Relaxed structures: P-4m2 Ga2AsP(100) [zincblende (110)] on I4/mmm Ba2ZnN2(101)

5 cells of Ga2AsP(100) on 4 of Ba2ZnN2(101), with [01-1] along [1-1-1]; the film is strained by +4.4% and −0.9% in the plane and −0.8% along its normal. The learned potential PET-MAD placed the film on the substrate, for up to three pairs of terminations. DFT then relaxed up to 6 Å on each side of the interface, with the rest of the substrate held and the rest of the film rigid, and the same atoms of each slab alone.

The interface (30 As, 48 Ba, 60 Ga, 48 N, 30 P and 24 Zn atoms), relaxed in r2SCAN+rVV10:
240
Lattice="2.0729 6.7816 0 -14.5102 6.7816 0 0 0 60.48" pbc="T T F"
Ba -4.145 2.487 6.902
Ba 0.001 2.487 6.902
Ba -10.363 9.268 6.902
Ba -6.218 9.268 6.902
N -8.291 4.718 8.063
N -4.145 4.718 8.063
N 0.001 4.718 8.063
Zn -12.437 6.517 8.084
Zn -8.291 6.517 8.084
Zn -4.145 6.517 8.084
Zn 0 6.517 8.084
N -10.363 11.5 8.063
N -2.074 1.563 8.368
N -12.438 8.344 8.368
N -8.292 8.344 8.368
N -4.147 8.344 8.368
Ba -6.219 3.998 9.589
Ba -2.073 3.998 9.589
Ba -12.438 10.78 9.589
Ba -8.292 10.78 9.589
Ba 0 0.941 10.736
Ba -10.365 7.723 10.736
Ba -6.219 7.723 10.736
Ba -2.073 7.723 10.736
N -4.151 3.298 11.667
N -0.005 3.298 11.667
N -10.369 10.08 11.667
N -6.224 10.08 11.667
Zn -8.292 5.069 12.112
Zn -4.146 5.069 12.112
Zn 0 5.069 12.112
Zn -10.364 11.851 12.112
N -12.437 6.806 12.67
N -8.292 6.806 12.67
N -4.146 6.806 12.67
N 0 6.806 12.67
Ba -2.073 2.525 13.472
Ba -12.437 9.307 13.472
Ba -8.291 9.307 13.472
Ba -4.146 9.307 13.472
Ba -10.364 6.345 14.699
Ba -6.219 6.345 14.699
Ba -2.073 6.345 14.699
Ba -12.437 13.127 14.699
N -4.146 2.065 15.502
N 0 2.065 15.502
N -10.364 8.846 15.502
N -6.219 8.846 15.502
Zn -4.146 3.802 16.059
Zn 0 3.802 16.059
Zn -10.364 10.583 16.059
Zn -6.219 10.583 16.059
N -8.291 5.539 16.617
N -4.146 5.539 16.617
N 0 5.539 16.617
N -10.364 12.32 16.617
Ba -2.073 1.258 17.42
Ba -12.437 8.04 17.42
Ba -8.292 8.04 17.42
Ba -4.146 8.04 17.42
Ba -10.364 5.078 18.646
Ba -6.219 5.078 18.646
Ba -2.073 5.078 18.646
Ba -12.437 11.86 18.646
N 0 0.797 19.449
N -10.364 7.579 19.449
N -6.219 7.579 19.449
N -2.073 7.579 19.449
Zn -4.146 2.534 20.007
Zn 0 2.534 20.007
Zn -10.364 9.316 20.007
Zn -6.219 9.316 20.007
N -8.292 4.271 20.564
N -4.146 4.271 20.564
N 0 4.271 20.564
N -10.364 11.053 20.564
Ba -12.437 6.773 21.367
Ba -8.292 6.773 21.367
Ba -4.146 6.773 21.367
Ba 0 6.773 21.367
Ba -6.219 3.811 22.593
Ba -2.073 3.811 22.593
Ba -12.437 10.592 22.593
Ba -8.292 10.592 22.593
N -10.364 6.312 23.396
N -6.219 6.312 23.396
N -2.073 6.312 23.396
N -12.437 13.094 23.396
Zn 0 1.267 23.954
Zn -10.364 8.049 23.954
Zn -6.219 8.049 23.954
Zn -2.073 8.049 23.954
N 0.008 3.047 24.356
N -4.217 3.02 24.464
N -10.273 9.796 24.454
N -6.202 9.774 24.522
Ba 0.011 5.476 25.34
Ba -8.31 5.448 25.371
Ba -4.153 5.479 25.375
Ba -10.386 12.206 25.371
Ba -12.444 9.086 26.394
Ba -2.126 2.47 26.466
Ba -8.295 9.104 26.456
Ba -4.166 9.303 26.704
N -8.331 11.422 27.538
N -12.48 11.483 27.547
N -2.145 4.998 27.633
N -6.25 5.111 27.626
N -0.026 1.53 27.786
Zn -10.426 6.451 27.883
N -10.313 8.226 27.871
Zn -12.463 13.304 27.889
Zn -2.078 6.823 27.991
N -2.095 8.644 28.022
Zn -6.167 6.737 28.459
Ba -0.022 3.805 29.028
Ba -10.444 10.46 29.107
Ba -8.43 4.194 29.346
Ba -4.058 4.157 29.27
N -5.955 8.391 29.291
Ga -5.635 7.928 31.091
P -3.313 7.374 31.563
P -1.701 2.134 31.686
P -7.143 6.105 31.66
P -8.824 11.69 31.742
P -12.559 10.346 31.798
Ga -9.332 6.635 32.125
Ga -3.99 2.336 32.219
Ga -11.052 12.094 32.29
Ga -0.303 3.875 32.427
As -6.082 9.536 33.398
Ga -1.441 0.935 33.726
As -4.535 4.23 33.654
Ga -6.9 4.876 33.665
Ga -3.19 6.346 33.664
As -9.833 8.372 33.709
Ga -12.149 9.054 33.743
Ga -8.334 10.375 33.688
As -0.826 5.711 33.806
As -13.619 7.061 33.794
Ga -5.793 8.29 35.532
Ga -4.136 2.819 35.64
P -7.179 6.251 35.624
P -3.503 7.632 35.649
P -8.82 11.69 35.636
P -1.824 2.233 35.673
Ga -0.368 4.18 35.679
Ga -9.454 6.879 35.658
P -12.575 10.363 35.671
Ga -11.11 12.306 35.681
Ga -1.424 0.887 37.586
As -4.492 4.253 37.587
Ga -6.814 4.956 37.586
As -0.761 5.609 37.587
Ga -3.082 6.312 37.586
As -13.613 6.966 37.587
As -9.882 8.322 37.587
Ga -12.203 9.025 37.586
As -6.15 9.678 37.587
Ga -8.472 10.381 37.586
P -1.808 2.215 39.527
Ga -4.102 2.824 39.527
Ga -0.371 4.18 39.527
P -7.198 6.284 39.527
Ga -9.491 6.893 39.527
P -3.467 7.64 39.527
Ga -5.76 8.249 39.527
P -12.587 10.353 39.527
P -8.856 11.709 39.527
Ga -11.15 12.318 39.527
Ga -1.424 0.887 41.467
As -4.492 4.253 41.468
Ga -6.814 4.956 41.467
As -0.761 5.609 41.468
Ga -3.082 6.312 41.467
As -13.613 6.966 41.468
As -9.882 8.322 41.468
Ga -12.203 9.025 41.467
As -6.15 9.678 41.468
Ga -8.472 10.381 41.467
P -1.808 2.215 43.408
Ga -4.102 2.824 43.409
Ga -0.371 4.18 43.409
P -7.198 6.284 43.408
Ga -9.491 6.893 43.409
P -3.467 7.64 43.408
Ga -5.76 8.249 43.409
P -12.587 10.353 43.408
P -8.856 11.709 43.408
Ga -11.15 12.318 43.409
Ga -1.424 0.887 45.349
As -4.492 4.253 45.35
Ga -6.814 4.956 45.349
As -0.761 5.609 45.35
Ga -3.082 6.312 45.349
As -13.613 6.966 45.35
As -9.882 8.322 45.35
Ga -12.203 9.025 45.349
As -6.15 9.678 45.35
Ga -8.472 10.381 45.349
P -1.808 2.215 47.29
Ga -4.102 2.824 47.29
Ga -0.371 4.18 47.29
P -7.198 6.284 47.29
Ga -9.491 6.893 47.29
P -3.467 7.64 47.29
Ga -5.76 8.249 47.29
P -12.587 10.353 47.29
P -8.856 11.709 47.29
Ga -11.15 12.318 47.29
Ga -1.422 0.862 49.204
Ga -6.812 4.931 49.204
Ga -3.08 6.287 49.204
Ga -12.201 8.999 49.204
Ga -8.47 10.356 49.204
As -4.484 4.22 49.255
As -0.753 5.576 49.255
As -13.605 6.932 49.255
As -9.873 8.289 49.255
As -6.142 9.645 49.255
P -1.801 2.213 51.145
P -7.191 6.282 51.145
P -3.46 7.638 51.145
P -12.58 10.351 51.145
P -8.849 11.707 51.145
Ga -4.092 2.828 51.273
Ga -0.361 4.185 51.273
Ga -9.482 6.897 51.273
Ga -5.75 8.254 51.273
Ga -11.14 12.322 51.273
Ga -6.676 4.548 52.641
Ga -2.944 5.905 52.641
Ga 0.787 7.261 52.641
Ga -12.065 8.617 52.641
Ga -8.334 9.974 52.641
As -4.419 4.11 53.363
As -0.688 5.466 53.363
As -13.54 6.822 53.363
As -9.809 8.179 53.363
As -6.077 9.535 53.363

The strained slab of P-4m2 Ga2AsP(100) [zincblende (110)] alone (30 As, 60 Ga and 30 P atoms), relaxed in r2SCAN+rVV10:
120
Lattice="2.0729 6.7816 0 -14.5102 6.7816 0 0 0 35.84" pbc="T T F"
P -1.74 2.05 7.059
P -7.13 6.119 7.059
P -3.398 7.476 7.059
P -12.519 10.189 7.059
P -8.787 11.543 7.058
Ga -3.977 2.438 7.594
Ga -0.246 3.794 7.595
Ga -9.367 6.506 7.594
Ga -5.635 7.863 7.595
Ga -11.024 11.932 7.594
Ga -1.417 0.868 9.09
As -4.484 4.241 9.115
Ga -6.807 4.937 9.089
As -0.753 5.597 9.115
Ga -3.076 6.293 9.089
As -13.605 6.953 9.115
As -9.873 8.309 9.115
Ga -12.196 9.006 9.089
As -6.143 9.666 9.115
Ga -8.465 10.362 9.089
P -1.798 2.166 11.067
Ga -4.093 2.788 11.072
Ga -0.362 4.144 11.072
P -7.188 6.236 11.067
Ga -9.483 6.857 11.072
P -3.456 7.591 11.066
Ga -5.751 8.213 11.072
P -12.577 10.304 11.066
P -8.846 11.66 11.066
Ga -11.141 12.282 11.072
Ga -1.418 0.851 13.009
As -4.486 4.217 13.01
Ga -6.807 4.92 13.009
As -0.755 5.574 13.01
Ga -3.076 6.276 13.009
As -13.607 6.93 13.01
As -9.875 8.286 13.01
Ga -12.197 8.989 13.009
As -6.144 9.643 13.01
Ga -8.466 10.345 13.009
P -1.802 2.179 14.95
P -7.192 6.248 14.95
P -3.461 7.604 14.95
P -12.581 10.317 14.95
P -8.85 11.673 14.95
Ga -4.096 2.788 14.95
Ga -0.364 4.144 14.95
Ga -9.485 6.857 14.95
Ga -5.754 8.213 14.95
Ga -11.143 12.282 14.95
Ga -1.418 0.851 16.89
As -4.486 4.217 16.891
Ga -6.807 4.92 16.89
As -0.755 5.574 16.891
Ga -3.076 6.276 16.89
As -13.607 6.93 16.891
As -9.875 8.286 16.891
Ga -12.197 8.989 16.89
As -6.144 9.643 16.891
Ga -8.466 10.345 16.89
P -1.802 2.179 18.831
Ga -4.096 2.788 18.832
Ga -0.364 4.144 18.832
P -7.192 6.248 18.831
Ga -9.485 6.857 18.832
P -3.461 7.604 18.831
Ga -5.754 8.213 18.832
P -12.581 10.317 18.831
P -8.85 11.673 18.831
Ga -11.143 12.282 18.832
Ga -1.418 0.851 20.772
As -4.486 4.217 20.773
Ga -6.807 4.92 20.772
As -0.755 5.574 20.773
Ga -3.076 6.276 20.772
As -13.607 6.93 20.773
As -9.875 8.286 20.773
Ga -12.197 8.989 20.772
As -6.144 9.643 20.773
Ga -8.466 10.345 20.772
P -1.802 2.179 22.713
Ga -4.096 2.788 22.713
Ga -0.364 4.144 22.713
P -7.192 6.248 22.713
Ga -9.485 6.857 22.713
P -3.461 7.604 22.713
Ga -5.754 8.213 22.713
P -12.581 10.317 22.713
P -8.85 11.673 22.713
Ga -11.143 12.282 22.713
Ga -1.416 0.826 24.627
Ga -6.805 4.895 24.627
Ga -3.074 6.251 24.627
Ga -12.195 8.964 24.627
Ga -8.464 10.32 24.627
As -4.478 4.184 24.678
As -0.747 5.54 24.678
As -13.598 6.896 24.678
As -9.867 8.253 24.678
As -6.136 9.609 24.678
P -1.795 2.177 26.569
P -7.185 6.246 26.569
P -3.453 7.602 26.569
P -12.574 10.315 26.569
P -8.843 11.671 26.569
Ga -4.086 2.792 26.697
Ga -0.355 4.149 26.697
Ga -9.475 6.861 26.697
Ga -5.744 8.218 26.697
Ga -11.134 12.287 26.697
Ga -6.669 4.513 28.064
Ga -2.938 5.869 28.064
Ga 0.793 7.225 28.064
Ga -12.059 8.582 28.064
Ga -8.328 9.938 28.064
As -4.413 4.074 28.786
As -0.682 5.43 28.786
As -13.534 6.786 28.786
As -9.803 8.143 28.786
As -6.071 9.499 28.786

The interface (30 As, 48 Ba, 60 Ga, 48 N, 30 P and 24 Zn atoms), relaxed in r2SCAN+rVV10:
240
Lattice="2.0729 6.7816 0 -14.5102 6.7816 0 0 0 60.48" pbc="T T F"
Ba -4.145 2.487 6.85
Ba 0.001 2.487 6.85
Ba -10.363 9.268 6.85
Ba -6.218 9.268 6.85
N -8.291 4.718 8.011
N -4.145 4.718 8.011
N 0.001 4.718 8.011
Zn -12.437 6.517 8.033
Zn -8.291 6.517 8.033
Zn -4.145 6.517 8.033
Zn 0 6.517 8.033
N -10.363 11.5 8.011
N -2.074 1.563 8.316
N -12.438 8.344 8.316
N -8.292 8.344 8.316
N -4.147 8.344 8.316
Ba -6.219 3.998 9.537
Ba -2.073 3.998 9.537
Ba -12.438 10.78 9.537
Ba -8.292 10.78 9.537
Ba 0 0.941 10.684
Ba -10.365 7.723 10.684
Ba -6.219 7.723 10.684
Ba -2.073 7.723 10.684
N -4.151 3.298 11.615
N -0.005 3.298 11.615
N -10.369 10.08 11.615
N -6.224 10.08 11.615
Zn -8.292 5.069 12.06
Zn -4.146 5.069 12.06
Zn 0 5.069 12.06
Zn -10.364 11.851 12.06
N -12.437 6.806 12.618
N -8.292 6.806 12.618
N -4.146 6.806 12.618
N 0 6.806 12.618
Ba -2.073 2.525 13.421
Ba -12.437 9.307 13.421
Ba -8.291 9.307 13.421
Ba -4.146 9.307 13.421
Ba -10.364 6.345 14.647
Ba -6.219 6.345 14.647
Ba -2.073 6.345 14.647
Ba -12.437 13.127 14.647
N -4.146 2.065 15.45
N 0 2.065 15.45
N -10.364 8.846 15.45
N -6.219 8.846 15.45
Zn -4.146 3.802 16.008
Zn 0 3.802 16.008
Zn -10.364 10.583 16.008
Zn -6.219 10.583 16.008
N -8.291 5.539 16.565
N -4.146 5.539 16.565
N 0 5.539 16.565
N -10.364 12.32 16.565
Ba -2.073 1.258 17.368
Ba -12.437 8.04 17.368
Ba -8.292 8.04 17.368
Ba -4.146 8.04 17.368
Ba -10.364 5.078 18.594
Ba -6.219 5.078 18.594
Ba -2.073 5.078 18.594
Ba -12.437 11.86 18.594
N 0 0.797 19.397
N -10.364 7.579 19.397
N -6.219 7.579 19.397
N -2.073 7.579 19.397
Zn -4.146 2.534 19.955
Zn 0 2.534 19.955
Zn -10.364 9.316 19.955
Zn -6.219 9.316 19.955
N -8.292 4.271 20.512
N -4.146 4.271 20.512
N 0 4.271 20.512
N -10.364 11.053 20.512
Ba -12.437 6.773 21.315
Ba -8.292 6.773 21.315
Ba -4.146 6.773 21.315
Ba 0 6.773 21.315
Ba -6.219 3.811 22.542
Ba -2.073 3.811 22.542
Ba -12.437 10.592 22.542
Ba -8.292 10.592 22.542
N -10.364 6.312 23.345
N -6.219 6.312 23.345
N -2.073 6.312 23.345
N -12.437 13.094 23.345
Zn 0 1.267 23.902
Zn -10.364 8.049 23.902
Zn -6.219 8.049 23.902
Zn -2.073 8.049 23.902
N -4.151 3.034 24.335
N 0 3.037 24.321
N -10.359 9.811 24.338
N -6.219 9.808 24.354
Ba -8.306 5.424 25.342
Ba -4.156 5.447 25.326
Ba 0.006 5.437 25.307
Ba -10.366 12.195 25.325
Ba -2.102 2.395 26.408
Ba -12.415 9.107 26.4
Ba -8.265 9.139 26.49
Ba -4.17 9.208 26.501
N -12.441 11.521 27.52
N -2.121 4.845 27.575
N -6.229 4.881 27.629
N -8.259 11.57 27.565
N -0.017 1.561 27.818
Zn -10.365 6.596 27.922
Zn -2.082 6.662 27.909
N -2.068 8.466 27.93
Zn -12.45 13.333 27.859
Zn -6.211 6.696 27.986
N -10.372 8.39 27.968
N -6.211 8.501 28.062
Ba -0.009 3.805 29.055
Ba -10.395 10.661 29.134
Ba -8.319 4.034 29.235
Ba -4.138 3.963 29.165
As -7.139 6.606 31.799
As -3.4 7.986 31.771
As -1.781 2.618 31.879
As -10.878 5.305 31.896
As -12.573 10.771 31.946
Ga -9.365 7.087 32.55
Ga -5.641 8.37 32.553
Ga -11.061 12.544 32.62
Ga -4.039 2.936 32.691
Ga -0.333 4.376 32.711
Ga -6.855 5.339 33.931
Ga -3.145 6.747 33.929
Ga -1.461 1.313 33.965
Ga -12.21 9.417 33.983
P -6.188 10.113 34.037
Ga -8.477 10.754 33.964
P -4.555 4.733 34.075
P -0.838 6.135 34.112
P -13.665 7.471 34.092
P -9.914 8.788 34.059
As -7.213 6.733 35.946
As -1.834 2.693 35.966
Ga -4.169 3.397 36.016
Ga -0.432 4.754 36.022
As -10.94 5.384 35.953
Ga -9.533 7.453 36.02
As -3.49 8.107 35.957
Ga -5.817 8.81 36.013
As -12.607 10.824 35.964
Ga -11.195 12.884 36.023
Ga -1.443 1.28 37.934
P -4.539 4.74 37.933
Ga -6.833 5.349 37.934
P -0.808 6.097 37.933
Ga -3.102 6.705 37.934
P -13.66 7.453 37.933
P -9.929 8.809 37.933
Ga -12.222 9.418 37.934
P -6.198 10.166 37.933
Ga -8.491 10.774 37.934
As -1.833 2.709 39.875
Ga -4.155 3.412 39.874
Ga -0.424 4.768 39.874
As -10.954 5.422 39.875
As -7.223 6.778 39.875
Ga -9.545 7.481 39.874
As -3.492 8.135 39.875
Ga -5.813 8.837 39.874
As -12.612 10.847 39.875
Ga -11.203 12.906 39.874
Ga -1.443 1.28 41.815
P -4.539 4.74 41.815
Ga -6.833 5.349 41.815
P -0.808 6.097 41.815
Ga -3.102 6.705 41.815
P -13.66 7.453 41.815
P -9.929 8.809 41.815
Ga -12.222 9.418 41.815
P -6.198 10.166 41.815
Ga -8.491 10.774 41.815
As -1.833 2.709 43.756
Ga -4.155 3.412 43.755
Ga -0.424 4.768 43.755
As -10.954 5.422 43.756
As -7.223 6.778 43.756
Ga -9.545 7.481 43.755
As -3.492 8.135 43.756
Ga -5.813 8.837 43.755
As -12.612 10.847 43.756
Ga -11.203 12.906 43.755
Ga -1.443 1.28 45.697
P -4.539 4.74 45.696
Ga -6.833 5.349 45.697
P -0.808 6.097 45.696
Ga -3.102 6.705 45.697
P -13.66 7.453 45.696
P -9.929 8.809 45.696
Ga -12.222 9.418 45.697
P -6.198 10.166 45.696
Ga -8.491 10.774 45.697
As -1.833 2.709 47.638
Ga -4.155 3.412 47.637
Ga -0.424 4.768 47.637
As -10.954 5.422 47.638
As -7.223 6.778 47.638
Ga -9.545 7.481 47.637
As -3.492 8.135 47.638
Ga -5.813 8.837 47.637
As -12.612 10.847 47.638
Ga -11.203 12.906 47.637
Ga -1.438 1.278 49.569
P -4.53 4.728 49.577
Ga -6.827 5.347 49.569
P -0.799 6.084 49.577
Ga -3.096 6.703 49.569
P -13.651 7.44 49.577
P -9.92 8.797 49.577
Ga -12.217 9.416 49.569
P -6.188 10.153 49.577
Ga -8.486 10.772 49.569
As -1.831 2.721 51.529
As -10.952 5.433 51.529
As -7.221 6.79 51.529
As -3.49 8.146 51.529
As -12.61 10.859 51.529
Ga -4.152 3.415 51.558
Ga -0.42 4.771 51.558
Ga -9.541 7.484 51.558
Ga -5.81 8.84 51.558
Ga -11.199 12.909 51.558
Ga -1.323 0.926 53.059
Ga -6.712 4.995 53.059
Ga -2.981 6.351 53.059
Ga -12.102 9.064 53.059
Ga -8.371 10.42 53.059
P -4.472 4.602 53.594
P -0.741 5.958 53.594
P -13.593 7.314 53.594
P -9.861 8.671 53.594
P -6.13 10.027 53.594

The strained slab of P-4m2 Ga2AsP(100) [zincblende (110)] alone (30 As, 60 Ga and 30 P atoms), relaxed in r2SCAN+rVV10:
120
Lattice="2.0729 6.7816 0 -14.5102 6.7816 0 0 0 35.84" pbc="T T F"
As -1.771 2.556 7.056
As -10.892 5.27 7.057
As -7.161 6.626 7.057
As -3.429 7.983 7.056
As -12.551 10.695 7.056
Ga -4.023 2.992 7.786
Ga -0.292 4.348 7.786
Ga -9.413 7.061 7.786
Ga -5.681 8.417 7.787
Ga -11.072 12.486 7.786
Ga -1.439 1.27 9.142
Ga -6.828 5.34 9.143
Ga -3.097 6.697 9.143
Ga -12.218 9.409 9.142
Ga -8.487 10.766 9.143
P -4.534 4.728 9.269
P -0.803 6.084 9.269
P -13.654 7.441 9.269
P -9.924 8.797 9.269
P -6.193 10.153 9.269
As -1.826 2.658 11.157
Ga -4.154 3.374 11.211
Ga -0.422 4.731 11.211
As -10.946 5.371 11.158
As -7.215 6.727 11.157
Ga -9.543 7.444 11.211
As -3.484 8.084 11.157
Ga -5.812 8.8 11.212
As -12.605 10.796 11.157
Ga -11.202 12.869 11.212
Ga -1.444 1.256 13.127
P -4.54 4.716 13.126
Ga -6.833 5.325 13.127
P -0.809 6.073 13.126
Ga -3.102 6.681 13.127
P -13.661 7.429 13.126
P -9.929 8.785 13.126
Ga -12.223 9.394 13.127
P -6.198 10.141 13.126
Ga -8.492 10.75 13.127
As -1.834 2.685 15.068
Ga -4.156 3.388 15.067
Ga -0.424 4.744 15.067
As -10.955 5.398 15.068
As -7.224 6.754 15.068
Ga -9.545 7.457 15.067
As -3.492 8.111 15.068
Ga -5.814 8.813 15.067
As -12.613 10.823 15.068
Ga -11.203 12.882 15.067
Ga -1.444 1.256 17.008
P -4.54 4.716 17.008
Ga -6.833 5.325 17.008
P -0.809 6.073 17.008
Ga -3.102 6.681 17.008
P -13.661 7.429 17.008
P -9.929 8.785 17.008
Ga -12.223 9.394 17.008
P -6.198 10.141 17.008
Ga -8.492 10.75 17.008
As -1.834 2.685 18.949
Ga -4.156 3.388 18.948
Ga -0.424 4.744 18.948
As -10.955 5.398 18.949
As -7.224 6.754 18.949
Ga -9.545 7.457 18.948
As -3.492 8.111 18.949
Ga -5.814 8.813 18.948
As -12.613 10.823 18.949
Ga -11.203 12.882 18.948
Ga -1.444 1.256 20.89
P -4.54 4.716 20.889
Ga -6.833 5.325 20.89
P -0.809 6.073 20.889
Ga -3.102 6.681 20.89
P -13.661 7.429 20.889
P -9.929 8.785 20.889
Ga -12.223 9.394 20.89
P -6.198 10.141 20.889
Ga -8.492 10.75 20.89
As -1.834 2.685 22.831
Ga -4.156 3.388 22.83
Ga -0.424 4.744 22.83
As -10.955 5.398 22.831
As -7.224 6.754 22.831
Ga -9.545 7.457 22.83
As -3.492 8.111 22.831
Ga -5.814 8.813 22.83
As -12.613 10.823 22.831
Ga -11.203 12.882 22.83
Ga -1.438 1.253 24.762
P -4.531 4.703 24.77
Ga -6.828 5.322 24.762
P -0.8 6.06 24.77
Ga -3.097 6.679 24.762
P -13.651 7.416 24.77
P -9.92 8.772 24.77
Ga -12.217 9.391 24.762
P -6.189 10.129 24.77
Ga -8.486 10.748 24.762
As -1.832 2.696 26.722
As -10.953 5.409 26.722
As -7.222 6.765 26.722
As -3.49 8.122 26.722
As -12.611 10.834 26.722
Ga -4.152 3.391 26.752
Ga -0.421 4.747 26.752
Ga -9.542 7.46 26.752
Ga -5.811 8.816 26.752
Ga -11.2 12.885 26.752
Ga -1.324 0.902 28.252
Ga -6.713 4.971 28.252
Ga -2.982 6.327 28.252
Ga -12.103 9.04 28.252
Ga -8.371 10.396 28.252
P -4.473 4.577 28.787
P -0.741 5.934 28.787
P -13.593 7.29 28.787
P -9.862 8.646 28.787
P -6.131 10.003 28.787
